Relaxed structures from a DFT study of a free-standing 0.58 nm diameter [111] nanowire of Pt (Fm-3m); 12 atoms per repeat

They can include metastable forms, forms that only their symmetry keeps from distorting, and reference structures, such as a clean host or a free molecule. Many lattices were held, and may come from another functional.

A wire (12 Pt atoms), relaxed in PBEsol:
12
Lattice="6.7847 0 0 0 15.9 0 0 -7.95 13.7698" pbc="T F F"
Pt 2.321 2.617 5.175
Pt 4.523 3.975 5.168
Pt 6.725 5.334 5.175
Pt 0 2.871 6.248
Pt 2.262 5.079 6.247
Pt 4.463 1.815 6.564
Pt 4.583 6.135 6.564
Pt 2.262 2.488 7.743
Pt 0 5.462 7.743
Pt 4.523 3.975 8.16
Pt 0.06 3.173 8.917
Pt 2.202 4.777 8.917

A wire (12 Pt atoms, net moment 3 μB), relaxed in PBEsol:
12
Lattice="6.7847 0 0 0 15.9 0 0 -7.95 13.7698" pbc="T F F"
Pt 2.32 2.615 5.174
Pt 4.523 3.975 5.167
Pt 6.726 5.335 5.174
Pt 0 2.87 6.247
Pt 2.262 5.08 6.247
Pt 4.465 1.814 6.563
Pt 4.582 6.136 6.563
Pt 2.261 2.487 7.744
Pt 0 5.463 7.744
Pt 4.523 3.975 8.161
Pt 0.059 3.173 8.918
Pt 2.203 4.777 8.918
